Relaxed point defects in Ag2InGaTe2Se2 (C2)

Each is one defect in a periodic cell, named by the atoms that it adds and removes. Nearby atoms may have rearranged, and its site needn't be the most stable one. Unless it was free, the lattice is the bulk crystal's, which may come from another functional.

One interstitial In atom (Ag12Ga6In7Se12Te12, charge +2, atomic moments summing to 0.7 μB), relaxed in r2SCAN+rVV10:
49
Lattice="8.9067 5.9254 4.4916 8.9067 -5.9254 4.4916 8.6755 0 -8.7232" pbc="T T T"
Te 13.167 1.695 -6.384
Se 15.314 4.539 -4.579
Se 10.981 -1.482 -4.438
Ag 13.227 -0.104 -4.335
In 8.854 0.027 -4.32
Ag 17.601 5.77 -4.187
Se 15.409 -1.505 -4.024
Ag 15.372 2.627 -2.896
Te 17.575 -4.331 -2.08
Ag 11.108 -2.769 -2.118
Te 12.984 1.531 -2.086
Te 17.848 1.589 -2.127
Ga 10.896 3.169 -2.089
Te 13.313 -4.381 -1.959
Ga 15.424 -2.873 -2.022
Ag 19.78 -2.705 -2.002
Te 8.839 1.604 -2.046
Ga 19.945 3.197 -2.021
In 15.543 1.907 -0.163
Se 15.404 -1.464 -0.011
Se 10.975 4.419 -0.026
Ag 8.838 -0.08 0.102
In 4.393 0.098 0.087
Ag 13.213 5.708 0.145
Se 6.571 -1.385 0.203
In 13.107 -0.152 0.211
Ag 17.655 0.021 0.231
In 22.011 0.024 0.224
Se 10.986 -1.583 0.299
Se 19.837 -1.441 0.375
Se 15.545 4.522 0.615
Te 13.246 -4.347 2.249
Te 8.831 1.673 2.224
Ga 6.646 3.12 2.163
Ga 11.072 -2.925 2.335
Ag 15.483 -2.755 2.298
Ag 11.131 3.178 2.342
Te 8.926 -4.365 2.394
Ag 6.645 -2.831 2.418
Te 13.41 1.64 2.414
Te 17.67 1.706 2.456
Ga 15.528 3.232 2.719
Se 11.085 -1.524 4.328
In 8.9 -0.118 4.326
Ag 13.294 -0.147 4.505
Se 15.563 -1.489 4.634
In 17.727 -0.04 4.633
Se 11.198 4.475 4.67
Te 13.295 1.573 6.659

Se in place of one Ag atom (Ag11Ga6In6Se13Te12, charge +3), loosely relaxed in r2SCAN+rVV10:
48
Lattice="8.9067 5.9254 4.4916 8.9067 -5.9254 4.4916 8.6755 0 -8.7232" pbc="T T T"
Te 13.265 1.582 -6.353
Se 10.921 -1.564 -4.429
Se 15.154 4.405 -4.422
Ag 13.103 -0.193 -4.262
In 8.757 -0.126 -4.33
In 17.542 0.079 -4.24
Se 15.42 -1.463 -4.145
Te 13.159 1.577 -2.151
Te 17.625 -4.228 -2.094
Ga 15.346 -2.75 -2.113
Te 8.846 1.576 -2.14
Ga 10.993 3.04 -2.131
Ag 15.395 3.162 -2.084
Ag 11.113 -2.746 -2.013
Ag 19.97 -2.708 -1.995
Ga 19.815 3.107 -2.025
Te 13.33 -4.367 -1.946
Te 17.679 1.622 -1.94
Se 6.66 -1.463 -0.097
Se 10.997 4.359 -0.071
Se 15.429 -1.486 -0.039
Ag 8.88 -0.076 0.06
In 4.497 0.005 0.081
In 13.268 0.011 0.153
In 21.89 0.093 0.223
Se 26.095 0.154 0.197
Ag 13.215 5.714 0.166
Se 11.085 -1.49 0.346
Ag 17.602 -0.05 0.255
Se 15.483 4.384 0.311
Se 19.822 -1.503 0.351
Ag 6.593 -2.701 2.23
Te 8.91 1.664 2.21
Ga 6.718 3.033 2.162
Te 13.196 -4.372 2.282
Te 8.854 -4.285 2.288
Ag 15.463 -2.812 2.269
Ga 11.183 -2.761 2.403
Te 13.405 1.587 2.436
Te 17.726 1.655 2.414
Ga 15.527 3.087 2.374
Ag 11.199 3.223 2.36
Se 11.012 -1.465 4.413
Ag 13.271 -0.168 4.549
In 17.708 -0.183 4.479
Se 15.508 -1.542 4.659
Se 11.248 4.45 4.684
Te 13.295 1.608 6.645

Se in place of one Ag atom (Ag11Ga6In6Se13Te12, charge +1), relaxed in r2SCAN+rVV10:
48
Lattice="8.9067 5.9254 4.4916 8.9067 -5.9254 4.4916 8.6755 0 -8.7232" pbc="T T T"
Se 10.929 -1.484 -4.444
Ag 13.16 -0.107 -4.445
In 8.836 0.083 -4.413
Se 15.231 4.256 -4.446
Ag 17.362 5.688 -4.311
Se 15.381 -1.464 -4.069
Te 17.536 -4.335 -2.203
Te 13.212 1.623 -2.186
Te 13.291 -4.344 -2.083
Ag 11.047 -2.755 -2.057
Ga 15.403 -2.834 -2.055
Te 9.007 1.557 -2.075
Ga 11.034 3.204 -2.144
Ag 19.774 -2.756 -2.032
Te 17.83 1.503 -1.959
Ga 19.885 3.198 -2.046
Se 15.483 2.77 -1.178
Se 10.936 4.414 -0.051
Se 6.562 -1.486 0.041
Se 15.403 -1.515 -0.012
In 4.4 0.018 -0.006
Ag 8.808 -0.16 0.079
In 13.264 -0.006 0.134
In 22.143 -0.013 0.12
Ag 17.632 -0.199 0.232
Se 11.1 -1.473 0.282
Se 19.934 -1.452 0.317
Se 15.452 4.662 0.596
Te 8.781 1.676 2.147
Ga 6.622 3.181 2.138
Te 13.285 -4.272 2.248
Te 4.502 1.666 2.207
Te 8.975 -4.345 2.346
Ga 11.098 -2.822 2.313
Ag 15.634 -2.8 2.336
Te 17.652 1.666 2.279
Ag 6.679 -2.816 2.362
Te 13.351 1.668 2.351
Ag 11.062 3.196 2.378
Ga 15.504 3.116 2.513
Se 11.005 -1.46 4.341
In 8.83 0.023 4.35
Ag 13.245 -0.13 4.433
In 17.718 0.05 4.526
Se 15.554 -1.422 4.603
Ag 21.967 -0.048 4.595
Se 11.105 4.532 4.675
Te 13.279 1.607 6.597

Se in place of one In atom (Ag12Ga6In5Se13Te12, charge +1), relaxed in r2SCAN+rVV10:
48
Lattice="8.9067 5.9254 4.4916 8.9067 -5.9254 4.4916 8.6755 0 -8.7232" pbc="T T T"
Te 13.182 1.614 -6.436
Se 10.873 -1.535 -4.464
Se 15.341 4.465 -4.393
Ag 13.055 -0.104 -4.289
In 8.753 0.021 -4.318
Se 17.454 -0.061 -4.233
Ag 17.578 5.836 -4.227
Se 15.241 -1.52 -4.119
Te 17.583 -4.276 -2.08
Ag 11.018 -2.759 -2.066
Te 13.106 1.604 -2.125
Ga 10.971 3.103 -2.066
Te 13.29 -4.33 -1.992
Ga 15.412 -2.821 -2.024
Ag 19.853 -2.691 -2.048
Te 8.835 1.615 -2.028
Te 17.624 1.663 -2.014
Ga 19.83 3.093 -2.042
Ag 15.339 3.198 -2.032
Se 6.589 -1.479 -0.111
Se 15.43 -1.449 -0.016
In 4.416 -0.008 0.011
Se 10.982 4.398 0.011
Ag 8.84 -0.122 0.095
Ag 17.691 -0.071 0.094
In 13.244 0.001 0.125
Ag 13.226 5.748 0.126
In 22.058 0.003 0.222
Se 11.096 -1.486 0.287
Se 15.514 4.439 0.316
Se 19.911 -1.493 0.384
Ag 6.636 -2.76 2.226
Te 13.222 -4.329 2.253
Ga 11.096 -2.81 2.33
Ag 15.46 -2.745 2.326
Te 8.787 1.504 2.346
Te 17.66 1.602 2.297
Ga 6.623 3.115 2.322
Ag 11.072 3.112 2.345
Ga 15.503 3.093 2.341
Te 8.94 -4.275 2.367
Te 13.385 1.585 2.404
Se 11.195 -1.453 4.341
Ag 13.467 -0.189 4.507
In 17.776 0.038 4.591
Se 15.695 -1.554 4.745
Se 11.15 4.445 4.669
Te 13.286 1.577 6.661

Te in place of one Ag atom (Ag11Ga6In6Se12Te13, charge +3), loosely relaxed in r2SCAN+rVV10:
48
Lattice="8.9067 5.9254 4.4916 8.9067 -5.9254 4.4916 8.6755 0 -8.7232" pbc="T T T"
Te 13.148 1.589 -6.446
Se 15.22 4.463 -4.725
Se 10.953 -1.458 -4.378
Ag 13.188 -0.065 -4.266
In 8.8 0.04 -4.302
Ag 17.448 5.736 -4.207
Se 15.349 -1.522 -4.069
Te 15.502 3.47 -2.154
Te 17.552 -4.358 -2.098
Ag 19.796 -2.78 -2.058
Te 13.173 1.703 -2.098
Ga 10.936 3.293 -2.133
Te 13.3 -4.381 -1.982
Ga 15.411 -2.866 -2.049
Ag 11.068 -2.773 -2.027
Te 9.02 1.548 -1.989
Te 17.721 1.636 -1.994
Ga 19.894 3.285 -1.988
Se 6.577 -1.487 0.017
Se 15.438 -1.54 -0.002
In 4.393 -0.011 0.009
Se 10.99 4.463 -0.039
Ag 13.248 5.743 0.147
Ag 8.832 -0.194 0.152
Ag 17.563 -0.065 0.19
In 13.328 -0.04 0.246
In 21.947 0.109 0.179
Se 11.135 -1.47 0.287
Se 19.843 -1.433 0.269
Se 15.523 4.438 0.547
Ga 6.621 2.968 2
Te 8.851 1.658 2.203
Te 13.264 -4.326 2.252
Ag 15.601 -2.857 2.327
Ag 6.616 -2.839 2.317
Ga 11.098 -2.848 2.311
Ag 11.114 3.212 2.314
Te 8.943 -4.335 2.389
Te 13.347 1.627 2.44
Te 17.697 1.626 2.352
Ga 15.527 3.015 2.558
In 8.807 -0.076 4.338
Se 11.005 -1.494 4.358
Ag 13.27 -0.224 4.466
Se 15.568 -1.481 4.601
In 17.732 0.012 4.599
Se 11.102 4.487 4.664
Te 13.192 1.589 6.583

Te in place of one Ag atom (Ag11Ga6In6Se12Te13, charge +1), loosely relaxed in r2SCAN+rVV10:
48
Lattice="8.9067 5.9254 4.4916 8.9067 -5.9254 4.4916 8.6755 0 -8.7232" pbc="T T T"
Se 10.917 -1.519 -4.455
Ag 13.141 -0.137 -4.495
Se 15.231 4.249 -4.476
In 8.871 0.108 -4.418
Ag 17.365 5.668 -4.309
Se 15.377 -1.449 -4.059
Se 6.563 -1.123 -3.744
Te 17.542 -4.332 -2.22
Te 13.108 1.556 -2.219
Te 13.3 -4.341 -2.093
Ga 15.411 -2.829 -2.052
Te 8.973 1.579 -2.075
Ga 11.001 3.199 -2.13
Ga 19.919 3.172 -2.062
Ag 11.06 -2.754 -2.041
Ag 19.77 -2.741 -2.031
Te 17.918 1.43 -1.998
Te 15.497 2.826 -1.164
Se 15.399 -1.505 -0.014
In 4.413 0.019 -0.01
Se 10.929 4.409 -0.041
Se 6.564 -1.493 0.113
Ag 8.805 -0.159 0.056
In 13.251 -0.01 0.14
In 22.139 -0.025 0.119
Se 11.089 -1.479 0.294
Se 19.931 -1.461 0.328
Ag 17.63 -0.2 0.252
Te 8.786 1.683 2.124
Ga 6.621 3.179 2.111
Te 13.271 -4.281 2.236
Te 4.494 1.676 2.198
Te 8.975 -4.366 2.349
Ga 11.089 -2.84 2.316
Ag 15.597 -2.793 2.329
Te 13.365 1.694 2.338
Te 17.658 1.682 2.277
Ag 6.687 -2.838 2.413
Ag 11.062 3.196 2.399
Ga 15.521 3.146 2.565
Se 11.013 -1.466 4.326
In 8.837 0.004 4.303
Ag 13.244 -0.117 4.399
In 17.719 0.054 4.518
Se 15.552 -1.412 4.586
Ag 21.94 -0.048 4.571
Se 11.115 4.534 4.682
Te 13.312 1.586 6.593

Te in place of one Ag atom (Ag11Ga6In6Se12Te13, charge +2, atomic moments summing to 0.7 μB), loosely relaxed in r2SCAN+rVV10:
48
Lattice="8.9067 5.9254 4.4916 8.9067 -5.9254 4.4916 8.6755 0 -8.7232" pbc="T T T"
Te 13.172 1.573 -6.448
Se 15.262 4.542 -4.763
Se 10.917 -1.497 -4.403
In 8.822 0.081 -4.286
Ag 13.105 -0.069 -4.247
Se 15.325 -1.488 -4.079
Ag 17.539 5.741 -4.112
Te 17.582 -4.271 -2.071
Ga 15.395 -2.84 -2.063
Te 13.14 1.689 -2.131
Ga 10.96 3.147 -2.095
Te 15.894 3.664 -2.146
Te 13.314 -4.401 -1.993
Ag 11.087 -2.786 -2.043
Ag 19.865 -2.731 -2.008
Te 8.88 1.598 -1.989
Te 17.777 1.601 -1.966
Ga 19.937 3.206 -2.002
Se 15.338 -1.474 -0.055
Se 6.564 -1.527 -0.016
In 4.411 -0.012 0.001
Se 10.96 4.431 -0.04
Ag 8.795 -0.18 0.114
In 13.194 0.03 0.118
Ag 13.198 5.732 0.149
In 21.934 0.035 0.192
Se 11.07 -1.493 0.283
Se 19.812 -1.463 0.339
Ag 17.516 -0.116 0.254
Se 15.534 4.481 0.517
Ga 6.629 2.993 2.042
Te 13.236 -4.324 2.248
Ag 15.517 -2.776 2.247
Te 8.848 1.647 2.199
Ga 11.07 -2.852 2.303
Ag 6.692 -2.814 2.333
Ag 11.143 3.182 2.302
Te 8.955 -4.376 2.408
Te 13.351 1.566 2.425
Te 17.696 1.619 2.367
Ga 15.506 2.993 2.501
In 8.796 -0.067 4.345
Se 10.984 -1.502 4.36
Ag 13.243 -0.218 4.522
Se 15.545 -1.504 4.597
In 17.71 -0.018 4.605
Se 11.144 4.444 4.663
Te 13.288 1.587 6.63

Te in place of one Ga atom (Ag12Ga5In6Se12Te13, charge +1), loosely relaxed in r2SCAN+rVV10:
48
Lattice="8.9067 5.9254 4.4916 8.9067 -5.9254 4.4916 8.6755 0 -8.7232" pbc="T T T"
Te 13.194 1.622 -6.391
Se 15.492 -1.486 -4.659
Se 10.927 -1.483 -4.453
Ag 13.241 -0.194 -4.313
In 8.746 -0.028 -4.289
Se 15.293 4.383 -4.327
Te 17.66 -4.425 -2.158
Ag 11.038 -2.704 -2.073
Te 15.404 -2.556 -2.146
Te 13.147 1.478 -2.103
Te 8.862 1.636 -2.082
Ga 11.042 3.046 -2.146
Te 13.213 -4.407 -1.955
Ag 19.827 -2.743 -1.967
Te 17.685 1.487 -1.976
Ag 15.409 3.029 -2.042
Ga 19.781 3.052 -1.966
Se 6.627 -1.319 -0.253
Se 11.013 4.44 -0.135
Ag 8.926 -0.052 0.084
In 4.371 -0.009 0.084
Ag 17.549 -0.172 0.225
In 22.068 -0.035 0.166
Se 15.518 4.392 0.247
Ag 13.26 5.717 0.222
Se 11.105 -1.484 0.31
In 13.235 0.046 0.282
Se 19.892 -1.466 0.37
Se 15.338 -1.492 0.487
Ag 6.715 -2.894 1.785
Te 8.854 1.732 2.177
Te 8.965 -4.368 2.319
Te 13.2 -4.351 2.311
Ga 11.069 -2.849 2.309
Te 17.669 1.66 2.302
Ga 6.652 3.119 2.309
Ga 15.5 3.128 2.32
Ag 11.101 3.333 2.29
Te 13.328 1.718 2.479
Ag 15.439 -2.833 2.752
Se 11.047 -1.527 4.357
In 8.959 0.05 4.36
Ag 8.855 5.698 4.396
Ag 13.206 -0.103 4.541
In 17.759 0 4.515
Se 11.136 4.422 4.749
Se 15.54 -1.352 4.873
Te 13.297 1.63 6.695

Te in place of one In atom (Ag12Ga6In5Se12Te13, charge +1), loosely relaxed in r2SCAN+rVV10:
48
Lattice="8.9067 5.9254 4.4916 8.9067 -5.9254 4.4916 8.6755 0 -8.7232" pbc="T T T"
Te 13.171 1.618 -6.435
Se 10.866 -1.518 -4.452
Se 15.332 4.502 -4.419
In 8.746 0.032 -4.325
Ag 13.002 -0.046 -4.261
Se 15.081 -1.601 -4.108
Te 17.497 -0.196 -4.134
Te 17.543 -4.266 -2.087
Ag 11.006 -2.762 -2.071
Ag 19.819 -2.706 -2.073
Te 13.106 1.64 -2.113
Ga 10.956 3.112 -2.082
Ag 15.298 3.268 -2.062
Te 13.237 -4.386 -1.96
Ga 15.335 -2.862 -2.017
Te 8.835 1.613 -2.036
Ga 19.859 3.132 -2.036
Te 17.621 1.771 -1.943
Se 6.605 -1.476 -0.094
Se 15.422 -1.44 -0.041
In 4.441 0.003 0.013
Se 10.968 4.377 0.013
Ag 8.86 -0.124 0.087
Ag 17.677 -0.061 0.096
In 13.246 0.015 0.123
Ag 13.221 5.679 0.139
In 22.027 0.011 0.217
Se 11.111 -1.485 0.278
Se 15.53 4.431 0.33
Se 19.889 -1.496 0.359
Te 13.264 -4.358 2.23
Ag 6.642 -2.796 2.216
Ga 11.152 -2.841 2.296
Ag 15.471 -2.732 2.292
Te 8.777 1.525 2.326
Te 17.654 1.59 2.318
Ga 6.603 3.121 2.319
Te 8.971 -4.263 2.377
Te 13.387 1.608 2.394
Ag 11.066 3.108 2.366
Ga 15.519 3.098 2.36
Se 11.343 -1.476 4.3
Ag 13.581 -0.148 4.478
Ag 8.913 5.838 4.495
In 17.792 0.043 4.61
Se 15.734 -1.577 4.735
Se 11.167 4.466 4.67
Te 13.272 1.566 6.65

Ag in place of one Se atom (Ag13Ga6In6Se11Te12, charge +1), loosely relaxed in r2SCAN+rVV10:
48
Lattice="8.9067 5.9254 4.4916 8.9067 -5.9254 4.4916 8.6755 0 -8.7232" pbc="T T T"
Te 13.189 1.629 -6.429
Se 10.873 -1.49 -4.428
In 8.722 -0.001 -4.353
Ag 13.133 -0.148 -4.34
Se 15.393 4.431 -4.316
Se 15.41 -1.482 -4.174
Te 8.791 1.78 -2.184
Te 13.207 -4.263 -2.054
Te 17.497 -4.261 -2.092
Ag 10.842 -2.791 -2.064
Ga 15.328 -2.77 -2.15
Ag 19.799 -2.779 -2.067
Te 13.099 1.474 -2.1
Te 17.621 1.595 -2
Ga 11.059 3.096 -2.037
Ag 15.286 3.103 -1.994
Ga 19.781 3.095 -1.975
Se 6.625 -1.418 -0.164
Ag 8.888 -0.034 -0.076
In 4.452 0.052 0.008
Se 11.029 4.437 -0.007
Ag 13.288 5.796 0.018
In 13.51 -0.246 0.108
Ag 18.093 0.007 0.149
Ag 15.774 -1.798 0.17
Se 11.117 -1.445 0.244
In 22.168 0.032 0.178
Se 15.5 4.426 0.312
Se 20.083 -1.566 0.354
Ag 6.631 -2.756 2.139
Te 13.152 -4.302 2.19
Te 8.791 1.6 2.187
Te 13.286 1.61 2.247
Ga 11.021 -2.764 2.272
Te 17.513 1.524 2.318
Ga 15.401 3.097 2.349
Te 8.919 -4.284 2.356
Ga 6.663 3.104 2.363
Ag 11.023 3.199 2.4
Ag 15.346 -2.869 2.846
Se 11.068 -1.47 4.335
In 8.902 -0.005 4.44
Ag 13.257 -0.036 4.425
Ag 8.957 5.815 4.478
In 17.778 -0.008 4.612
Se 11.187 4.471 4.71
Se 15.543 -1.347 4.922
Te 13.265 1.628 6.644

Ag in place of one Se atom (Ag13Ga6In6Se11Te12, charge -1), loosely relaxed in r2SCAN+rVV10:
48
Lattice="8.9067 5.9254 4.4916 8.9067 -5.9254 4.4916 8.6755 0 -8.7232" pbc="T T T"
Te 13.18 1.602 -6.364
In 8.752 0.06 -4.418
Se 10.905 -1.464 -4.306
Se 15.484 -1.474 -4.245
Ag 13.215 -0.063 -4.152
Se 15.352 4.343 -4.219
Te 17.691 -4.588 -2.38
Te 8.545 1.979 -2.317
Ga 15.902 -2.595 -2.075
Ga 10.977 3.077 -2.104
Te 13.481 -3.982 -2.027
Te 21.888 1.541 -1.974
Ag 10.85 -2.877 -1.911
Ag 19.774 -2.775 -1.945
Te 17.58 1.577 -1.931
Ag 15.115 2.965 -1.895
Te 12.91 1.343 -1.815
Ga 19.762 3.056 -1.805
Ag 17.746 -1.016 -0.953
Ag 8.798 0.141 -0.165
Se 11.053 4.582 -0.16
Se 6.652 -1.411 -0.143
In 4.402 -0.056 0.115
Se 15.515 4.471 0.311
Ag 15.669 -2.094 0.41
Se 10.941 -1.441 0.357
Se 20.033 -1.402 0.421
In 22.217 0.094 0.374
In 13.506 -0.486 0.605
Te 17.524 1.455 2.043
Ag 6.543 -2.777 2.134
Te 8.769 1.708 2.148
Ag 10.967 3.336 2.164
Te 8.786 -4.408 2.33
Te 12.936 -4.449 2.299
Ga 10.838 -2.813 2.328
Te 13.255 1.8 2.329
Ga 15.49 3.103 2.348
Ga 6.601 3.149 2.389
Ag 14.82 -2.628 2.93
Ag 9.072 5.441 4.228
Se 11.017 -1.462 4.369
Ag 13.215 0.014 4.398
Ag 22.28 0.033 4.412
In 8.884 0.097 4.403
In 17.768 0.095 4.427
Se 11.302 4.201 4.772
Se 15.53 -1.271 4.971

Ag in place of one Te atom (Ag13Ga6In6Se12Te11, charge +1), loosely relaxed in r2SCAN+rVV10:
48
Lattice="8.9067 5.9254 4.4916 8.9067 -5.9254 4.4916 8.6755 0 -8.7232" pbc="T T T"
Te 13.25 1.535 -6.377
In 8.711 0.246 -4.684
Se 10.746 -1.475 -4.48
Se 15.301 4.419 -4.367
Ag 13.031 -0.22 -4.223
Se 15.413 -1.493 -4.073
Ag 17.694 -4.147 -2.48
Te 8.86 1.583 -2.206
Ga 15.495 -2.865 -2.052
Ag 11.098 -2.737 -2.091
Te 13.146 1.605 -2.148
Ga 10.977 3.082 -2.116
Te 13.342 -4.362 -2
Ag 20.102 -2.595 -2.009
Te 17.672 1.613 -1.991
Ga 19.799 3.104 -1.995
Ag 15.4 3.18 -1.955
Se 6.596 -1.459 -0.134
Se 15.432 -1.527 -0.017
Ag 8.842 -0.096 -0.017
In 4.464 0.047 -0.007
Se 10.903 4.389 -0.043
In 13.263 0.001 0.115
Ag 13.091 5.754 0.144
Ag 17.605 -0.088 0.181
In 22.057 0.022 0.184
Se 11.095 -1.474 0.298
Se 15.491 4.594 0.269
Se 19.882 -1.461 0.353
Te 13.231 -4.285 2.237
Ag 6.611 -2.685 2.247
Te 8.841 1.632 2.17
Ga 11.073 -2.838 2.31
Te 17.697 1.658 2.317
Ga 6.678 3.117 2.275
Ga 15.556 3.186 2.266
Te 8.891 -4.267 2.379
Ag 15.523 -2.745 2.404
Te 13.427 1.635 2.37
Ag 11.135 3.187 2.392
Ag 8.922 5.629 4.277
Se 10.96 -1.534 4.388
In 8.845 0.051 4.45
Ag 13.207 -0.141 4.519
In 17.687 0.02 4.57
Se 15.52 -1.451 4.749
Se 11.183 4.504 4.72
Te 13.284 1.634 6.651

Ag in place of one Te atom (Ag13Ga6In6Se12Te11, charge +3), loosely relaxed in r2SCAN+rVV10:
48
Lattice="8.9067 5.9254 4.4916 8.9067 -5.9254 4.4916 8.6755 0 -8.7232" pbc="T T T"
Te 13.294 1.573 -6.366
Se 15.393 4.491 -4.394
Se 10.985 -1.749 -4.298
Ag 17.098 -3.313 -4.163
Ag 12.882 -0.034 -4.219
Se 15.339 -1.363 -4.107
In 8.808 -0.513 -3.768
Te 8.847 1.761 -2.296
Ga 11.115 3.074 -2.184
Te 13.265 1.647 -2.108
Ag 15.505 3.244 -2.056
Ga 14.918 -2.41 -2.006
Ag 20.419 -2.322 -2.05
Te 17.714 1.628 -1.953
Ga 19.848 3.084 -2.011
Te 13.567 -4.555 -1.856
Ag 11.286 -2.971 -1.852
Ag 8.806 0.004 -0.166
Se 6.638 -1.445 -0.075
Se 15.391 -1.355 0.047
In 4.491 0.052 0.045
Se 10.905 4.223 -0.035
Se 11.094 -1.369 0.239
Ag 17.674 -0.067 0.189
In 22.125 0.055 0.181
In 13.209 0.168 0.225
Ag 13.042 5.575 0.336
Se 19.949 -1.404 0.357
Se 15.417 4.302 0.431
Te 9.009 -4.313 2.036
Te 8.911 1.661 2.108
Te 13.246 -4.323 2.246
Ag 6.679 -2.781 2.216
Ga 11.143 -2.809 2.172
Te 17.727 1.62 2.347
Ga 6.738 3.094 2.31
Ag 15.409 -2.682 2.394
Ga 15.473 2.973 2.496
Te 13.334 1.501 2.63
Ag 11.166 3.229 2.575
Ag 8.978 5.699 4.012
Se 10.724 -1.707 4.365
In 17.661 -0.235 4.382
In 8.878 0.207 4.433
Ag 12.993 -0.387 4.727
Se 15.441 -1.506 4.769
Se 11.172 4.615 4.831
Te 13.328 1.614 6.635

Ag in place of one Te atom (Ag13Ga6In6Se12Te11, charge -1), relaxed in r2SCAN+rVV10:
48
Lattice="8.9067 5.9254 4.4916 8.9067 -5.9254 4.4916 8.6755 0 -8.7232" pbc="T T T"
Te 13.156 1.646 -6.451
In 8.752 -0.054 -5.3
Se 10.817 -1.645 -4.444
Se 15.307 4.374 -4.357
Ag 12.833 -0.05 -4.284
Se 15.181 -1.312 -4.189
Ag 17.542 5.675 -3.742
Te 8.907 1.483 -2.592
Ag 18.014 -3.729 -2.537
Ga 15.797 -2.689 -2.175
Te 13.107 1.634 -2.097
Ga 10.894 3.061 -2.138
Te 13.55 -4.245 -1.981
Ag 11.183 -2.818 -1.996
Ag 20.306 -2.196 -1.966
Te 17.742 1.562 -2.02
Ga 19.934 3.023 -1.981
Ag 15.443 3.133 -1.858
Ag 8.747 0.029 -0.264
Se 6.572 -1.474 -0.065
Se 10.91 4.403 -0.071
Se 15.318 -1.474 0.004
In 4.41 0.012 -0.008
Ag 13.148 5.752 0.059
In 13.191 -0.001 0.16
Ag 17.466 -0.031 0.249
Se 10.976 -1.45 0.315
In 22.117 0.065 0.321
Se 19.877 -1.309 0.434
Se 15.485 4.534 0.376
Te 8.801 1.615 2.084
Te 13.237 -4.289 2.227
Ga 11.017 -2.902 2.272
Ag 6.754 -2.751 2.316
Ag 15.641 -2.814 2.336
Ga 6.666 3.122 2.259
Ag 11.118 3.132 2.312
Ga 15.474 3.135 2.342
Te 17.678 1.683 2.414
Te 13.365 1.54 2.484
Te 8.939 -4.487 2.554
Se 10.799 -1.581 4.352
In 8.689 0.059 4.383
Ag 13.08 -0.298 4.618
In 17.664 -0.006 4.624
Se 15.505 -1.508 4.694
Se 11.196 4.399 4.707
Te 13.4 1.526 6.668

Ag in place of one Te atom (Ag13Ga6In6Se12Te11, charge +2, atomic moments summing to 0.6 μB), loosely relaxed in r2SCAN+rVV10:
48
Lattice="8.9067 5.9254 4.4916 8.9067 -5.9254 4.4916 8.6755 0 -8.7232" pbc="T T T"
Se 10.97 -1.687 -4.37
Se 15.365 4.454 -4.372
Ag 12.888 0.021 -4.286
Se 15.256 -1.278 -4.097
Ag 17.317 -3.345 -3.814
In 8.799 -0.47 -3.804
Te 8.837 1.752 -2.242
Ga 15.542 -2.789 -2.088
Ag 20.318 -2.282 -2.064
Te 13.228 1.642 -2.112
Ga 11.091 3.103 -2.131
Te 13.456 -4.384 -1.951
Te 17.731 1.563 -1.963
Ga 19.847 3.043 -2.038
Ag 15.515 3.178 -2.025
Ag 11.145 -2.877 -1.9
Ag 8.753 -0.033 -0.132
Se 6.594 -1.504 -0.05
Se 15.415 -1.524 0.001
In 4.47 0.029 0.01
Se 10.937 4.307 -0.008
In 13.296 0.022 0.135
Ag 13.108 5.703 0.135
Ag 17.591 -0.14 0.197
In 22.113 0.053 0.221
Se 11.073 -1.371 0.254
Se 19.932 -1.406 0.379
Se 15.415 4.328 0.419
Te 8.881 1.672 2.102
Te 8.946 -4.274 2.175
Te 13.23 -4.328 2.223
Ga 11.114 -2.822 2.181
Te 4.56 1.631 2.28
Te 17.693 1.609 2.326
Ga 6.716 3.11 2.297
Ag 6.684 -2.676 2.408
Ag 15.394 -2.669 2.438
Te 13.345 1.449 2.525
Ga 15.451 2.97 2.475
Ag 11.184 3.168 2.512
Ag 8.943 5.706 4.146
Se 10.751 -1.608 4.313
In 8.761 0.173 4.394
In 17.687 -0.137 4.469
Ag 13.014 -0.32 4.718
Se 15.471 -1.455 4.779
Se 11.167 4.552 4.776
Te 13.361 1.622 6.652

Ag in place of one Ga atom (Ag13Ga5In6Se12Te12, charge -2), loosely relaxed in r2SCAN+rVV10:
48
Lattice="8.9067 5.9254 4.4916 8.9067 -5.9254 4.4916 8.6755 0 -8.7232" pbc="T T T"
Se 10.965 -1.567 -4.41
In 8.83 -0.028 -4.413
Se 15.306 4.435 -4.41
Se 15.41 -1.408 -4.272
Ag 13.151 -0.097 -4.341
Te 17.606 -4.405 -2.119
Te 8.837 1.569 -2.103
Te 13.12 1.582 -2.11
Ga 10.961 3.065 -2.118
Ag 15.41 3.143 -2.051
Te 13.267 -4.409 -1.984
Ag 11.073 -2.823 -2.033
Ag 19.787 -2.803 -2.048
Ag 15.43 -2.743 -2.05
Te 17.711 1.584 -2.007
Ga 19.862 3.054 -1.982
Se 6.584 -1.461 -0.117
Se 10.941 4.412 -0.079
In 4.417 0.014 0.049
Ag 8.845 -0.128 0.06
Ag 13.216 5.731 0.119
Se 15.414 -1.417 0.19
Ag 17.633 -0.088 0.192
In 13.316 0.012 0.193
Se 11.116 -1.463 0.303
Se 19.856 -1.54 0.334
In 22.001 -0.022 0.297
Se 15.528 4.438 0.317
Ag 6.672 -2.746 2.214
Te 8.853 1.676 2.175
Te 13.219 -4.343 2.262
Ga 11.075 -2.829 2.308
Te 4.537 1.669 2.273
Te 17.644 1.673 2.332
Ga 6.686 3.118 2.279
Ga 15.478 3.122 2.34
Ag 11.092 3.244 2.322
Te 8.951 -4.348 2.351
Ag 15.472 -2.731 2.436
Te 13.332 1.668 2.437
Se 11.03 -1.473 4.332
In 8.827 0.009 4.395
Ag 13.271 -0.138 4.525
In 17.733 0.02 4.547
Ag 8.914 5.737 4.485
Se 11.21 4.414 4.721
Se 15.571 -1.447 4.759
Te 13.322 1.552 6.712
